Relaxed structures from a DFT study of N2O adsorbed on a free monolayer of h-BN

They can include metastable forms and reference structures, such as a clean host or a free molecule. Learned potentials proposed many of the starting structures, and made any amorphous part.

A slab (B25N27O), relaxed in r2SCAN+rVV10 with the first atom held:
53
Lattice="12.5026 0 0 -6.2513 10.8276 0 0 0 17" pbc="T T F"
B 0 1.444 5.028
N 1.251 0.722 5.029
N 3.751 0.722 5.023
N 6.252 0.722 5.005
N 8.752 0.722 5.019
N 11.253 0.722 5.028
B 2.501 1.444 5.024
B 5.002 1.443 5.01
B 7.502 1.443 5.012
B 10.002 1.444 5.024
N 0 2.888 5.027
N 2.501 2.888 5.02
N 5.001 2.887 5.011
N 7.502 2.887 5.008
N 10.002 2.887 5.023
B -1.25 3.609 5.026
B 1.25 3.61 5.023
B 3.75 3.611 5.013
B 6.253 3.609 5.007
B 8.752 3.609 5.019
N -1.25 5.053 5.027
N 1.25 5.053 5.021
N 3.751 5.053 5.007
N 6.251 5.053 5.021
N 8.752 5.053 5.025
B -2.5 5.775 5.028
B 0 5.775 5.025
B 2.501 5.775 5.017
B 5 5.775 5.019
B 7.502 5.775 5.026
N -2.5 7.218 5.03
N 0 7.219 5.025
N 2.501 7.219 5.022
N 5.001 7.218 5.025
N 7.502 7.218 5.03
B -3.75 7.94 5.031
B -1.25 7.94 5.027
B 1.251 7.94 5.023
B 3.751 7.94 5.025
B 6.251 7.94 5.029
N -3.751 9.384 5.031
N -1.25 9.384 5.024
N 1.25 9.384 5.021
N 3.751 9.384 5.026
N 6.252 9.384 5.031
B -5.001 10.106 5.031
B -2.5 10.105 5.026
B 0.001 10.106 5.017
B 2.501 10.106 5.023
B 5.001 10.106 5.029
N 5.27 2.982 8.143
O 4.417 3.795 8.098
N 6.085 2.205 8.181

A slab (B25N27O), relaxed in r2SCAN+rVV10 with the first atom held:
53
Lattice="12.5026 0 0 -6.2513 10.8276 0 0 0 17" pbc="T T F"
B 0 1.444 5.028
N 1.25 0.722 5.027
N 3.751 0.722 5.021
N 6.251 0.722 5.021
N 8.752 0.722 5.027
N 11.252 0.722 5.029
B 2.501 1.444 5.027
B 5.001 1.444 5.024
B 7.502 1.444 5.026
B 10.002 1.444 5.028
N 0 2.888 5.025
N 2.501 2.888 5.029
N 5.001 2.888 5.029
N 7.502 2.888 5.029
N 10.002 2.888 5.024
B -1.25 3.609 5.019
B 1.25 3.609 5.028
B 3.751 3.609 5.032
B 6.251 3.609 5.031
B 8.752 3.609 5.026
N -1.25 5.053 5.007
N 1.25 5.053 5.028
N 3.751 5.053 5.035
N 6.252 5.053 5.033
N 8.752 5.053 5.024
B -2.5 5.774 5.016
B -0.001 5.774 5.021
B 2.5 5.775 5.033
B 5.001 5.775 5.035
B 7.502 5.775 5.029
N -2.5 7.219 5.016
N -0.001 7.219 5.023
N 2.5 7.219 5.033
N 5.001 7.219 5.035
N 7.502 7.219 5.03
B -3.751 7.942 5.018
B -1.25 7.942 5.005
B 1.251 7.941 5.026
B 3.751 7.941 5.034
B 6.251 7.941 5.033
N -3.751 9.384 5.016
N -1.25 9.385 4.999
N 1.25 9.384 5.023
N 3.751 9.384 5.033
N 6.251 9.384 5.031
B -5.001 10.107 5.026
B -2.5 10.107 5.013
B 0 10.107 5.014
B 2.501 10.106 5.028
B 5.001 10.106 5.032
O -1.79 6.252 8.091
N -1.974 7.416 8.141
N -2.15 8.527 8.185

A slab (B25N27O), relaxed in r2SCAN+rVV10 with the first atom held:
53
Lattice="12.5026 0 0 -6.2513 10.8276 0 0 0 17" pbc="T T F"
B 0 1.444 5.028
N 1.25 0.722 5.026
N 3.751 0.722 5.03
N 6.251 0.722 5.038
N 8.752 0.722 5.038
N 11.252 0.722 5.031
B 2.5 1.444 5.029
B 5.001 1.444 5.036
B 7.502 1.444 5.039
B 10.002 1.444 5.034
N 0 2.888 5.027
N 2.5 2.888 5.033
N 5.001 2.888 5.038
N 7.502 2.888 5.038
N 10.002 2.888 5.03
B -1.25 3.609 5.023
B 1.25 3.609 5.03
B 3.751 3.609 5.036
B 6.251 3.609 5.038
B 8.752 3.609 5.034
N -1.25 5.053 5.011
N 1.25 5.053 5.031
N 3.751 5.053 5.037
N 6.251 5.053 5.035
N 8.752 5.053 5.03
B -2.499 5.774 5.017
B 0 5.774 5.023
B 2.5 5.775 5.035
B 5.001 5.775 5.035
B 7.501 5.775 5.027
N -2.501 7.219 5.017
N 0 7.219 5.026
N 2.5 7.219 5.036
N 5.001 7.219 5.033
N 7.501 7.219 5.017
B -3.752 7.942 5.012
B -1.249 7.941 5.021
B 1.25 7.94 5.034
B 3.751 7.941 5.036
B 6.251 7.941 5.026
N -3.751 9.384 5.009
N -1.25 9.384 5.03
N 1.25 9.384 5.037
N 3.751 9.384 5.035
N 6.251 9.384 5.024
B -5.001 10.106 5.021
B -2.501 10.106 5.023
B 0 10.106 5.035
B 2.501 10.106 5.038
B 5.001 10.106 5.031
O -1.843 6.316 8.107
N -2.691 7.133 8.165
N -3.502 7.913 8.216

A slab (B25N27O), relaxed in r2SCAN+rVV10 with the first atom held:
53
Lattice="12.5026 0 0 -6.2513 10.8276 0 0 0 17" pbc="T T F"
B 0 1.444 5.028
N 1.25 0.722 5.033
N 3.751 0.722 5.034
N 6.251 0.722 5.025
N 8.752 0.722 5.005
N 11.252 0.722 5.023
B 2.501 1.444 5.034
B 5.001 1.444 5.03
B 7.502 1.443 5.016
B 10.001 1.443 5.011
N 0 2.888 5.028
N 2.5 2.888 5.034
N 5.001 2.888 5.029
N 7.502 2.888 5.015
N 10.002 2.888 5.013
B -1.25 3.611 5.018
B 1.25 3.61 5.031
B 3.751 3.61 5.032
B 6.251 3.61 5.023
B 8.751 3.61 5.006
N -1.25 5.054 5.013
N 1.25 5.053 5.029
N 3.751 5.053 5.032
N 6.251 5.053 5.026
N 8.752 5.053 5.013
B -2.5 5.775 5.019
B 0 5.775 5.024
B 2.5 5.775 5.031
B 5.001 5.775 5.03
B 7.501 5.775 5.022
N -2.501 7.219 5.027
N 0 7.219 5.027
N 2.5 7.219 5.029
N 5.001 7.219 5.03
N 7.501 7.219 5.027
B -3.751 7.94 5.029
B -1.25 7.94 5.029
B 1.25 7.941 5.028
B 3.75 7.941 5.028
B 6.251 7.941 5.029
N -3.751 9.384 5.032
N -1.25 9.384 5.03
N 1.25 9.384 5.025
N 3.751 9.384 5.024
N 6.251 9.384 5.03
B -5.001 10.106 5.032
B -2.501 10.106 5.032
B 0 10.106 5.027
B 2.5 10.106 5.019
B 5.001 10.106 5.026
N 9.52 3.011 8.142
O 10.105 4.034 8.084
N 8.962 2.035 8.195
